Relaxed structures from a DFT study of an N dangling bond (backed by two Si) near the interface of Si3N4 on the polar faces of Al0.25Ga0.75N

They can include metastable forms and reference structures, such as a clean host or a free molecule. Learned potentials proposed many of the starting structures, and made any amorphous part.

A reaction's end (Al20Ga55H22N146Si50, net moment 1 μB), relaxed in r2SCAN:
293
Lattice="11.4786 0 0 -0.4415 11.4701 0 -0.3003 -0.2072 23.7841" pbc="T T T"
H 7.32 10.344 0.042
N 0.022 6.623 0.541
N 9.153 4.394 0.687
N 10.074 1.215 0.824
N 6.934 1.99 0.819
N 3.793 2.713 0.821
N 0.727 3.498 0.829
N 6.064 5.026 0.764
N 2.085 8.903 0.848
N 4.275 11.078 0.773
N 8.277 7.369 0.916
N 5.211 8.044 0.909
N 10.511 9.697 0.869
N 1.595 0.423 0.981
N 3.074 5.8 0.951
N 7.439 10.421 1.041
Ga 8.788 2.5 1.336
Ga 10.117 7.861 1.33
Ga 3.314 0.894 1.443
Al 0.329 1.662 1.4
Ga 5.583 3.247 1.433
Ga 2.525 4.093 1.449
Ga 10.939 4.858 1.394
Ga 7.824 5.57 1.442
Al 4.732 6.275 1.449
Ga 1.762 7.047 1.377
Al 0.794 10.194 1.431
Al 9.21 10.985 1.438
Ga 6.479 0.205 1.466
Ga 6.959 8.622 1.544
Ga 3.86 9.325 1.496
N 0.34 1.757 3.326
N 8.716 2.529 3.315
N 10.938 4.834 3.313
N 10.08 7.832 3.297
N 0.832 10.071 3.344
N 9.186 10.906 3.333
N 6.5 0.218 3.382
N 3.468 0.954 3.389
N 5.633 3.315 3.357
N 2.55 4.054 3.402
N 7.798 5.55 3.367
N 4.8 6.325 3.371
N 1.712 7.108 3.375
N 3.872 9.32 3.422
N 6.916 8.61 3.455
Ga 1.657 0.442 3.936
Al 3.017 5.824 3.925
Ga 10.065 1.241 3.955
Ga 6.958 2.016 3.991
Ga 3.862 2.75 4
Ga 0.782 3.516 3.985
Ga 9.173 4.297 3.973
Al 6.066 5.061 3.979
Ga -0.058 6.599 3.993
Ga 8.309 7.344 3.98
Al 5.189 8.074 4.018
Al 2.11 8.852 4.004
Ga 10.526 9.63 3.964
Ga 7.422 10.42 4.008
Ga 4.309 11.141 4.047
N 1.677 0.453 5.909
N 10.073 1.228 5.913
N 6.957 1.953 5.936
N 3.875 2.748 5.937
N 0.758 3.544 5.938
N 9.234 4.302 5.918
N 6.087 5.036 5.86
N 2.981 5.838 5.851
N -0.049 6.552 5.945
N 8.316 7.358 5.916
N 5.171 8.124 5.896
N 2.148 8.846 5.904
N 10.521 9.642 5.91
N 7.391 10.451 5.949
N 4.349 11.125 5.993
Ga 8.744 2.499 6.529
Ga 2.55 4.05 6.535
Al 10.967 4.8 6.535
Ga 7.854 5.557 6.506
Ga 4.754 6.315 6.522
Al 1.704 7.089 6.495
Ga 10.096 7.864 6.544
Ga 6.956 8.634 6.517
Al 3.875 9.359 6.532
Al 6.521 0.206 6.559
Ga 3.433 0.96 6.577
Ga 0.366 1.734 6.567
Ga 5.643 3.261 6.554
Ga 0.817 10.139 6.565
Ga 9.192 10.912 6.551
N 10.982 4.786 8.427
N 7.813 5.55 8.438
N 1.716 7.089 8.383
N 3.913 9.324 8.418
N 6.521 0.21 8.453
N 3.412 0.997 8.536
N 0.408 1.695 8.537
N 8.744 2.499 8.466
N 5.617 3.282 8.503
N 2.601 4.001 8.492
N 4.817 6.311 8.479
N 10.096 7.902 8.482
N 6.935 8.618 8.457
N 0.838 10.185 8.534
N 9.2 10.909 8.502
Ga 9.188 4.31 9.034
Ga -0.047 6.597 9.034
Ga 8.305 7.354 9.024
Al 5.213 8.086 9.035
Ga 10.077 1.23 9.115
Ga 6.968 1.994 9.101
Al 3.886 2.752 9.115
Ga 0.832 3.511 9.141
Al 6.097 5.03 9.059
Ga 3.011 5.81 9.095
Ga 2.146 8.848 9.117
Ga 7.418 10.402 9.091
Ga 4.295 11.127 9.08
Al 1.707 0.449 9.179
Ga 10.549 9.687 9.196
N 6.126 4.996 10.948
N 8.342 7.375 10.929
N 5.21 8.084 10.918
N 3.898 2.758 11.01
N 9.19 4.312 10.953
N 2.965 5.836 11.038
N -0.017 6.637 10.953
N 7.428 10.406 11.048
N 4.257 11.043 11.016
N 1.683 0.45 11.103
N 10.064 1.292 11.056
N 7.034 1.975 11.065
N 0.816 3.491 11.138
N 2.181 8.795 11.077
N 10.556 9.749 11.211
Ga 10.963 4.862 11.529
Ga 6.462 0.161 11.591
Al 8.781 2.577 11.573
Ga 5.666 3.224 11.633
Ga 7.857 5.616 11.59
Ga 4.782 6.271 11.556
Ga 10.098 7.895 11.605
Ga 6.984 8.593 11.565
Al 3.927 9.261 11.613
Ga 3.471 0.963 11.723
Al 0.346 1.703 11.659
Al 1.67 7.063 11.677
Ga 2.604 4.054 11.787
Ga 9.129 11.02 11.759
Ga 0.947 10.107 11.863
H 0.215 1.517 13.235
H 3.724 1.123 13.295
N 6.103 0.006 13.422
N 8.933 2.948 13.374
N 5.023 6.112 13.447
N 10.797 5.193 13.454
N 8.079 5.769 13.504
N 1.405 7.137 13.548
N 10.003 7.81 13.496
N 6.994 8.285 13.451
N 4.076 8.683 13.555
N 5.593 3.14 13.721
N 2.971 4.281 13.654
N 9.03 -0.011 13.788
N 1.617 9.816 13.785
H 6.569 3.39 13.924
H -0.009 4.529 13.868
Si 9.15 4.561 13.936
H 4.269 9.619 13.949
Si 8.406 7.413 14.008
Si 5.505 7.617 14.042
Si -0.204 6.833 14.115
Si 4.577 4.658 14.203
H 0.474 2.664 14.28
Si 2.403 8.325 14.31
H 9.339 10.967 14.332
Si 5.627 1.345 14.448
Si 8.851 1.717 14.544
Si 6.97 11.177 14.48
N 0.581 3.392 15.001
N 7.28 1.381 15.141
Si 2.2 3.906 15.12
Si 0.942 10.598 15.069
N 1.571 0.802 15.322
N 10.71 10.637 15.452
N 9.211 4.307 15.603
N 10.127 1.835 15.713
N 3.406 2.75 15.7
N 8.477 7.852 15.713
N 4.681 0.472 15.766
N 5.703 7.656 15.752
N 6.605 10.175 15.787
N 4.742 4.851 15.93
N -0.367 6.785 15.865
Si -0.066 0.802 16.049
Si 10.638 3.454 16.015
N 2.825 8.035 16.002
Si 3.049 1.186 16.119
H 9.06 5.106 16.205
N 1.978 5.254 16.252
Si 7.049 8.586 16.295
Si 9.822 7.58 16.744
Si 4.389 7.935 16.747
N 1.304 10.02 16.715
Si 4.584 3.359 16.822
Si 5.283 10.867 16.774
H 6.467 2.07 16.924
Si 3.478 5.405 17.044
Si 0.521 5.752 17.003
Si -0.356 10.197 17.086
Si 2.518 9.166 17.439
N 4.252 9.582 17.375
N -0.387 4.221 17.451
N 5.743 2.387 17.575
H 6.821 6.054 17.7
N -0.121 0.323 17.754
N 2.607 1.369 17.76
N 10.326 8.919 17.762
N 9.411 6.438 17.944
N 6.853 0.124 18.023
N 3.554 4.02 18.045
N 4.083 6.708 17.953
N 7.088 8.768 18.007
H 2.039 0.64 18.166
H 8.749 2.184 18.263
N 0.62 6.745 18.444
Si 7.939 6.006 18.656
Si 7.386 10.368 18.722
N 9.603 2.222 18.813
Si 2.729 2.747 18.762
Si 10.059 3.896 18.873
Si 5.919 1.287 19.004
Si 10.369 0.727 19.124
N 8.364 4.446 19.208
Si 10.581 6.513 19.23
N 2.12 8.852 19.179
N 9.001 10.694 19.272
Si 10.126 9.317 19.465
Si 6.521 8.136 19.575
Si 4.29 6.286 19.675
N 5.014 -0.078 19.818
N 1.386 3.073 19.791
Si 1.618 7.275 19.791
N 3.891 2.275 19.923
N 10.941 4.965 19.92
N 5.444 4.9 20.034
N 2.586 5.877 20.135
N 7.511 6.871 20.11
N 4.913 7.931 20.129
N 9.91 7.791 20.162
N 6.673 9.762 20.178
N 2.183 0.327 20.328
N 6.442 2.463 20.255
Si 7.127 4.051 20.3
N -0.019 9.915 20.428
Si 1.724 10.074 20.414
Si 1.148 4.663 20.466
Si 3.806 0.731 20.64
Si 4.92 3.361 20.614
N 11.026 1.033 20.724
Si 4.802 9.735 20.658
Si 1.151 1.62 20.808
H -0.37 10.769 20.878
Si 8.712 7.383 21.327
N 0.705 7.36 21.414
H 0.158 8.222 21.377
N 3.142 9.877 21.525
H 7.711 0.925 21.607
Si 7.282 10.098 21.784
N 8.424 0.274 21.959
N 7.337 4.309 22.053
N 0.772 4.804 22.183
N 9.546 6.014 22.21
N 8.213 8.743 22.201
N 4.096 0.947 22.328
Si 9.977 1.146 22.267
N 1.661 2.276 22.346
N 4.505 3.632 22.267
N 5.538 10.148 22.268
N 10.102 2.995 22.375
H 5.456 6.154 22.397
Si -0.163 6.221 22.497
Si 8.962 4.371 22.686
Si 5.748 4.761 22.787
Si 4.042 10.815 22.8
Si 3.387 2.403 22.877
Si 0.344 3.303 22.878
H 6.595 1.748 23.581
H 1.852 8.679 23.609
H 10.138 9.519 23.629
H 7.926 7.331 23.689
H 4.943 7.9 23.672

A reaction's end (Al20Ga55H22N146Si50, net moment 1 μB), relaxed in r2SCAN:
293
Lattice="11.4786 0 0 -0.4415 11.4701 0 -0.3003 -0.2072 23.7841" pbc="T T T"
H 7.223 10.318 0.039
N 10.158 1.262 0.472
N 0.046 6.643 0.526
N 9.179 4.415 0.68
N 6.995 1.97 0.782
N 3.843 2.714 0.833
N 0.788 3.546 0.85
N 6.099 5.024 0.76
N 2.119 8.906 0.836
N 10.551 9.701 0.803
N 4.289 11.077 0.776
N 1.621 0.431 0.935
N 3.11 5.813 0.946
N 8.307 7.373 0.923
N 5.246 8.045 0.911
N 7.451 10.424 1.015
Ga 8.744 2.511 1.249
Al 0.39 1.703 1.335
Ga 10.138 7.869 1.319
Al 9.239 11 1.288
Ga 6.515 0.281 1.439
Ga 3.347 0.9 1.435
Ga 5.696 3.187 1.392
Ga 10.96 4.878 1.392
Ga 7.843 5.577 1.44
Al 4.773 6.271 1.444
Ga 1.793 7.053 1.368
Al 0.831 10.201 1.405
Ga 2.6 4.104 1.466
Ga 3.897 9.327 1.497
Ga 6.989 8.626 1.552
N 9.222 10.949 3.216
N 0.353 1.766 3.259
N 8.783 2.526 3.258
N 10.965 4.854 3.306
N 10.105 7.853 3.282
N 0.857 10.085 3.315
N 6.519 0.213 3.378
N 3.486 0.96 3.379
N 5.663 3.326 3.351
N 2.582 4.063 3.409
N 7.826 5.553 3.365
N 4.828 6.334 3.368
N 1.736 7.118 3.365
N 3.894 9.323 3.42
N 6.947 8.619 3.456
Ga 1.676 0.456 3.911
Ga 10.094 1.251 3.933
Ga 6.996 2.021 3.934
Ga 9.202 4.295 3.949
Al 3.045 5.837 3.921
Ga 10.541 9.66 3.918
Ga 3.905 2.758 3.986
Ga 0.805 3.526 3.958
Al 6.089 5.061 3.97
Ga -0.033 6.618 3.984
Ga 8.335 7.348 3.971
Al 5.215 8.082 4.013
Al 2.132 8.863 3.991
Ga 7.455 10.442 3.964
Ga 4.335 11.148 4.034
N 2.998 5.851 5.847
N 1.69 0.467 5.885
N 10.095 1.233 5.887
N 6.985 1.963 5.902
N 3.895 2.755 5.928
N 0.774 3.55 5.915
N 9.252 4.306 5.899
N 6.106 5.047 5.855
N -0.032 6.565 5.936
N 8.335 7.365 5.908
N 5.189 8.135 5.891
N 2.16 8.859 5.892
N 10.532 9.659 5.872
N 7.42 10.462 5.916
N 4.365 11.134 5.984
Al 6.544 0.218 6.528
Ga 8.761 2.505 6.508
Ga 5.668 3.264 6.532
Ga 2.568 4.057 6.517
Al 10.982 4.808 6.517
Ga 7.873 5.563 6.493
Ga 4.773 6.324 6.514
Al 1.719 7.101 6.487
Ga 10.112 7.88 6.525
Ga 6.976 8.649 6.498
Al 3.89 9.37 6.52
Ga 0.827 10.152 6.542
Ga 9.209 10.923 6.537
Ga 3.449 0.969 6.559
Ga 0.382 1.745 6.552
N 6.534 0.219 8.431
N 10.99 4.795 8.413
N 7.825 5.558 8.428
N 1.724 7.101 8.376
N 6.943 8.63 8.443
N 3.919 9.333 8.409
N 3.419 1.006 8.522
N 0.415 1.705 8.524
N 8.756 2.506 8.45
N 5.629 3.288 8.489
N 2.609 4.011 8.479
N 4.826 6.319 8.473
N 10.105 7.916 8.467
N 0.844 10.197 8.516
N 9.21 10.919 8.489
Ga 9.198 4.316 9.024
Al 6.106 5.037 9.046
Ga -0.041 6.607 9.021
Ga 8.313 7.364 9.009
Al 5.22 8.095 9.024
Ga 10.086 1.24 9.105
Ga 6.979 2.001 9.088
Al 3.896 2.761 9.098
Ga 0.84 3.521 9.127
Ga 3.019 5.819 9.084
Ga 2.151 8.862 9.107
Ga 7.426 10.412 9.078
Ga 4.306 11.138 9.06
Al 1.715 0.458 9.164
Ga 10.557 9.698 9.184
N 9.191 4.316 10.947
N 6.126 5.004 10.94
N -0.02 6.646 10.943
N 8.34 7.385 10.918
N 5.208 8.091 10.911
N 10.066 1.299 11.05
N 3.9 2.768 10.998
N 2.962 5.845 11.031
N 7.428 10.414 11.04
N 4.26 11.053 11.001
N 1.685 0.458 11.09
N 7.037 1.983 11.059
N 0.815 3.499 11.128
N 2.176 8.81 11.074
N 10.555 9.759 11.203
Ga 10.964 4.871 11.521
Ga 4.78 6.276 11.549
Ga 6.462 0.17 11.585
Al 0.349 1.71 11.65
Al 8.783 2.582 11.574
Ga 5.667 3.232 11.624
Ga 7.858 5.624 11.577
Ga 10.095 7.905 11.595
Ga 6.98 8.6 11.557
Al 3.925 9.271 11.6
Ga 3.474 0.972 11.706
Al 1.666 7.074 11.668
Ga 2.601 4.061 11.776
Ga 9.127 11.029 11.751
Ga 0.94 10.121 11.861
H 0.224 1.51 13.227
H 3.726 1.129 13.285
N 6.088 0.008 13.416
N 8.935 2.949 13.381
N 10.788 5.206 13.447
N 5.002 6.113 13.447
N 6.974 8.287 13.444
N 8.069 5.774 13.493
N 1.389 7.154 13.54
N 9.986 7.823 13.489
N 4.052 8.697 13.549
N 2.951 4.277 13.65
N 5.572 3.144 13.718
N 9.015 0 13.798
N 1.567 9.834 13.807
H 6.545 3.392 13.935
H -0.02 4.54 13.865
Si 9.143 4.569 13.929
H 4.255 9.631 13.944
Si 8.389 7.419 13.999
Si 5.483 7.622 14.035
Si -0.219 6.847 14.107
Si 4.554 4.657 14.202
H 0.441 2.651 14.283
Si 2.376 8.347 14.307
H 9.314 10.974 14.349
Si 5.595 1.343 14.44
Si 6.95 11.186 14.48
Si 8.831 1.725 14.56
N 0.548 3.39 14.991
N 7.252 1.387 15.141
Si 2.169 3.9 15.111
Si 0.883 10.603 15.1
N 1.514 0.805 15.371
N 10.657 10.647 15.523
N 9.202 4.325 15.598
N 3.364 2.737 15.701
N 5.68 7.659 15.746
N 8.457 7.859 15.708
N 4.648 0.462 15.764
N 10.089 1.84 15.762
N 6.582 10.181 15.786
N 4.709 4.832 15.934
N -0.385 6.803 15.86
Si 10.616 3.461 16.018
N 2.798 8.049 15.998
Si -0.112 0.806 16.128
Si 3.013 1.177 16.136
H 9.051 5.123 16.2
N 1.948 5.257 16.237
Si 7.027 8.592 16.287
Si 9.799 7.588 16.742
Si 4.361 7.929 16.738
N 1.267 10.017 16.739
Si 4.537 3.342 16.829
Si 5.258 10.863 16.773
H 6.422 2.06 16.929
Si 3.442 5.391 17.041
Si 0.498 5.761 16.995
Si -0.381 10.196 17.144
Si 2.497 9.169 17.441
N 4.234 9.575 17.38
N 11.079 4.215 17.457
N 5.689 2.361 17.578
H 6.824 6.009 17.626
N 2.582 1.351 17.784
N 10.274 8.924 17.794
N -0.157 0.31 17.852
N 9.402 6.432 17.931
N 4.054 6.697 17.938
N 6.829 0.111 18.041
N 3.494 4.004 18.047
N 7.069 8.765 18.002
H 2.009 0.623 18.184
H 8.764 2.151 18.435
N 0.599 6.762 18.431
Si 7.925 5.964 18.602
Si 7.349 10.355 18.748
Si 2.679 2.73 18.788
N 9.645 2.21 18.939
Si 10.072 3.89 18.895
Si 5.886 1.272 19.012
N 8.362 4.416 19.176
Si 10.564 6.519 19.222
N 2.092 8.865 19.179
Si 10.355 0.694 19.263
N 8.95 10.686 19.378
Si 6.483 8.096 19.548
Si 10.079 9.301 19.496
Si 4.266 6.258 19.659
N 4.96 -0.095 19.82
N 1.321 3.043 19.826
Si 1.603 7.28 19.779
N 10.94 4.981 19.924
N 3.844 2.277 19.951
N 5.424 4.886 20.007
N 2.561 5.868 20.107
N 7.479 6.819 20.052
N 4.876 7.9 20.114
N 6.414 2.466 20.226
N 9.867 7.772 20.173
N 6.62 9.716 20.177
Si 7.125 4.038 20.287
N 2.119 0.331 20.366
N -0.064 9.904 20.448
Si 1.681 10.074 20.427
Si 1.142 4.67 20.462
Si 4.908 3.355 20.61
Si 4.727 9.696 20.647
Si 3.76 0.726 20.651
Si 1.113 1.619 20.91
N 10.965 0.978 20.969
H -0.421 10.726 20.956
Si 8.669 7.279 21.3
H 0.148 8.245 21.346
N 0.698 7.387 21.389
N 3.088 9.863 21.526
H 8.441 1.807 21.55
Si 7.161 9.883 21.806
N 7.379 4.325 22.024
N 0.843 4.873 22.18
N 9.573 6.012 22.199
N 8.063 8.542 22.22
N 8.456 -0.062 22.26
N 4.068 0.922 22.329
Si 9.744 1.366 22.305
N 4.529 3.63 22.265
N 5.463 10.047 22.273
N 1.69 2.312 22.392
N 10.226 3.126 22.414
H 5.485 6.127 22.38
Si -0.141 6.254 22.488
Si 9 4.406 22.69
H 7.751 0.445 22.816
Si 5.787 4.741 22.79
Si 4.01 10.798 22.811
Si 3.436 2.404 22.898
Si 0.432 3.401 22.91
H 1.897 8.68 23.598
H 10.232 9.479 23.563
H 7.937 7.356 23.695
H 4.981 7.905 23.675

A reaction's end (Al20Ga55H20N146Si50, net moment 1 μB), relaxed in r2SCAN:
291
Lattice="11.4786 0 0 -0.4415 11.4701 0 -0.3003 -0.2072 23.7841" pbc="T T T"
H 7.189 10.353 0.016
N 10.167 1.206 0.476
N 0.037 6.631 0.534
N 9.17 4.404 0.679
N 6.98 1.988 0.809
N 3.827 2.719 0.833
N 0.746 3.521 0.834
N 6.085 5.031 0.764
N 2.117 8.903 0.835
N 10.552 9.684 0.809
N 4.297 11.084 0.779
N 1.621 0.422 0.937
N 3.096 5.808 0.942
N 8.299 7.371 0.916
N 5.236 8.046 0.904
N 7.451 10.433 0.989
Ga 8.732 2.502 1.24
Ga 10.133 7.858 1.322
Al 9.234 10.968 1.298
Ga 6.524 0.288 1.434
Ga 3.347 0.898 1.432
Al 0.391 1.683 1.354
Ga 5.678 3.199 1.401
Ga 10.946 4.872 1.394
Ga 7.832 5.575 1.439
Al 4.759 6.273 1.444
Ga 1.785 7.052 1.369
Al 0.829 10.191 1.406
Ga 2.573 4.1 1.453
Ga 6.982 8.635 1.532
Ga 3.894 9.334 1.491
N 9.217 10.938 3.22
N 0.348 1.757 3.267
N 8.783 2.519 3.253
N 10.959 4.848 3.307
N 10.098 7.845 3.284
N 0.853 10.08 3.317
N 6.518 0.21 3.377
N 3.481 0.958 3.379
N 5.652 3.327 3.359
N 2.568 4.059 3.401
N 7.819 5.55 3.364
N 4.819 6.333 3.367
N 1.73 7.116 3.366
N 6.942 8.618 3.442
N 3.889 9.324 3.416
Ga 1.675 0.448 3.916
Ga 10.087 1.243 3.937
Ga 6.991 2.02 3.929
Ga 9.196 4.29 3.948
Al 3.036 5.832 3.92
Ga 10.539 9.652 3.922
Ga 3.894 2.757 3.986
Ga 0.797 3.521 3.962
Al 6.082 5.062 3.972
Ga -0.038 6.612 3.986
Ga 8.326 7.346 3.968
Al 5.21 8.082 4.008
Al 2.13 8.859 3.991
Ga 7.448 10.437 3.965
Ga 4.334 11.147 4.032
N 2.994 5.847 5.846
N 1.688 0.463 5.889
N 10.092 1.229 5.89
N 6.982 1.962 5.901
N 3.889 2.753 5.928
N 0.769 3.547 5.918
N 9.248 4.304 5.899
N 6.102 5.047 5.857
N -0.035 6.561 5.938
N 8.331 7.364 5.906
N 5.187 8.133 5.888
N 2.159 8.855 5.894
N 10.531 9.655 5.875
N 7.417 10.458 5.918
N 4.362 11.133 5.984
Al 6.542 0.216 6.528
Ga 8.757 2.502 6.51
Ga 5.664 3.263 6.532
Ga 2.564 4.054 6.521
Al 10.978 4.805 6.52
Ga 7.869 5.561 6.494
Ga 4.769 6.324 6.515
Al 1.716 7.098 6.489
Ga 10.108 7.877 6.527
Ga 6.973 8.646 6.501
Al 3.888 9.368 6.521
Ga 0.826 10.148 6.546
Ga 9.206 10.918 6.54
Ga 3.447 0.967 6.562
Ga 0.379 1.74 6.556
N 6.534 0.218 8.432
N 10.989 4.793 8.416
N 7.824 5.557 8.431
N 1.724 7.099 8.379
N 6.943 8.628 8.445
N 3.919 9.332 8.411
N 3.419 1.004 8.525
N 0.415 1.703 8.527
N 8.755 2.505 8.453
N 5.628 3.287 8.49
N 2.608 4.009 8.482
N 4.825 6.319 8.475
N 10.104 7.914 8.47
N 0.843 10.194 8.52
N 9.21 10.917 8.492
Ga 9.197 4.315 9.028
Al 6.105 5.036 9.049
Ga -0.041 6.606 9.025
Ga 8.313 7.362 9.013
Al 5.22 8.094 9.028
Ga 10.085 1.238 9.108
Ga 6.978 2.001 9.09
Al 3.896 2.76 9.102
Ga 0.839 3.52 9.132
Ga 3.018 5.818 9.089
Ga 2.151 8.86 9.111
Ga 7.425 10.411 9.082
Ga 4.306 11.137 9.064
Al 1.715 0.456 9.168
Ga 10.557 9.695 9.188
N 6.127 5.005 10.943
N -0.018 6.646 10.948
N 8.342 7.384 10.922
N 5.21 8.091 10.915
N 3.901 2.767 11.002
N 9.193 4.316 10.951
N 2.964 5.845 11.036
N 7.429 10.414 11.043
N 4.261 11.052 11.005
N 1.686 0.457 11.095
N 10.067 1.299 11.053
N 7.038 1.984 11.062
N 0.817 3.498 11.133
N 2.178 8.809 11.08
N 10.557 9.758 11.208
Ga 10.966 4.871 11.526
Ga 6.464 0.17 11.588
Al 8.785 2.582 11.578
Ga 5.669 3.232 11.629
Ga 7.859 5.624 11.583
Ga 4.782 6.276 11.556
Ga 10.097 7.904 11.601
Ga 6.982 8.599 11.562
Al 3.927 9.271 11.607
Ga 3.475 0.971 11.71
Al 0.35 1.71 11.655
Al 1.669 7.074 11.676
Ga 2.603 4.061 11.782
Ga 9.129 11.028 11.755
Ga 0.942 10.12 11.869
H 0.227 1.511 13.232
H 3.724 1.121 13.29
N 6.094 0.01 13.42
N 8.942 2.949 13.385
N 10.793 5.207 13.454
N 8.074 5.776 13.499
N 5.008 6.116 13.453
N 1.394 7.154 13.548
N 9.992 7.823 13.495
N 6.98 8.289 13.451
N 4.057 8.698 13.557
N 5.577 3.146 13.724
N 2.954 4.28 13.656
N 9.022 -0.001 13.802
N 1.571 9.833 13.818
H 6.55 3.395 13.939
H -0.016 4.54 13.871
Si 9.147 4.57 13.934
Si 8.395 7.421 14.008
Si 5.489 7.625 14.043
H 4.26 9.633 13.951
Si -0.214 6.848 14.117
Si 4.557 4.661 14.209
H 0.447 2.653 14.292
Si 2.383 8.346 14.317
Si 5.604 1.346 14.445
H 9.32 10.973 14.352
Si 6.957 11.186 14.484
Si 8.839 1.724 14.564
N 0.554 3.392 15
N 7.26 1.388 15.143
Si 2.175 3.903 15.119
Si 0.892 10.602 15.113
N 1.522 0.804 15.379
N 10.666 10.646 15.538
N 9.205 4.324 15.602
N 3.371 2.74 15.705
N 8.466 7.864 15.716
N 4.658 0.465 15.769
N 10.095 1.839 15.768
N 5.689 7.661 15.756
N 6.589 10.182 15.79
N 4.712 4.839 15.941
N -0.381 6.803 15.871
Si 10.619 3.461 16.025
N 2.807 8.05 16.007
Si -0.104 0.808 16.136
Si 3.023 1.179 16.14
H 9.05 5.12 16.207
N 1.952 5.257 16.247
Si 7.036 8.595 16.298
Si 4.371 7.933 16.749
Si 4.545 3.347 16.834
Si 9.806 7.592 16.753
N 1.279 10.02 16.756
Si 5.269 10.868 16.78
H 6.43 2.066 16.923
Si 0.501 5.758 17.006
Si 3.448 5.397 17.052
Si -0.37 10.2 17.159
N 4.244 9.58 17.388
N 11.078 4.213 17.465
Si 2.508 9.167 17.456
N 5.702 2.366 17.577
H 6.822 6.032 17.658
N 2.597 1.353 17.788
N 10.287 8.927 17.81
N -0.149 0.317 17.864
N 9.404 6.437 17.941
N 6.857 0.122 18.038
N 4.058 6.704 17.952
N 7.084 8.773 18.013
N 3.502 4.007 18.051
H 2.045 0.615 18.198
N 0.604 6.756 18.443
H 8.758 2.14 18.481
Si 7.928 5.981 18.627
Si 7.369 10.363 18.749
Si 2.683 2.734 18.789
Si 10.066 3.889 18.904
Si 5.92 1.283 19.014
N 9.646 2.209 18.973
N 8.359 4.424 19.187
Si 10.567 6.515 19.23
N 2.109 8.852 19.196
Si 10.373 0.698 19.282
N 8.977 10.684 19.394
Si 10.112 9.295 19.519
Si 6.505 8.117 19.573
Si 4.276 6.277 19.675
N 4.99 -0.069 19.818
N 1.314 3.035 19.818
Si 1.606 7.27 19.796
N 10.936 4.978 19.929
N 3.825 2.297 19.972
N 5.425 4.904 20.017
N 2.566 5.862 20.127
N 7.494 6.839 20.079
N 4.897 7.923 20.128
N 6.406 2.483 20.225
N 9.889 7.768 20.185
N 6.65 9.744 20.188
Si 7.115 4.047 20.291
N 2.152 0.319 20.362
Si 1.722 10.065 20.442
Si 1.133 4.657 20.467
N -0.026 9.89 20.47
Si 4.901 3.37 20.611
Si 3.784 0.739 20.653
Si 4.788 9.734 20.664
Si 1.144 1.606 20.9
N 11.009 0.958 20.977
H -0.382 10.716 20.972
Si 8.68 7.321 21.322
N 0.705 7.366 21.416
H 0.165 8.231 21.382
N 3.146 9.879 21.538
Si 7.265 10.028 21.797
N 8.581 0.101 21.959
N 7.349 4.326 22.031
N 0.781 4.826 22.182
N 9.553 6 22.208
N 8.141 8.641 22.208
N 4.075 0.944 22.332
N 4.508 3.649 22.265
N 5.537 10.133 22.279
Si 9.827 1.236 22.379
N 1.675 2.298 22.392
N 10.116 3.024 22.38
H 5.47 6.143 22.391
Si -0.162 6.234 22.498
Si 8.959 4.385 22.688
Si 5.765 4.753 22.793
Si 4.056 10.833 22.815
Si 3.426 2.416 22.897
Si 0.373 3.347 22.893
H 1.894 8.676 23.597
H 10.207 9.456 23.569
H 7.939 7.344 23.688
H 4.966 7.897 23.667
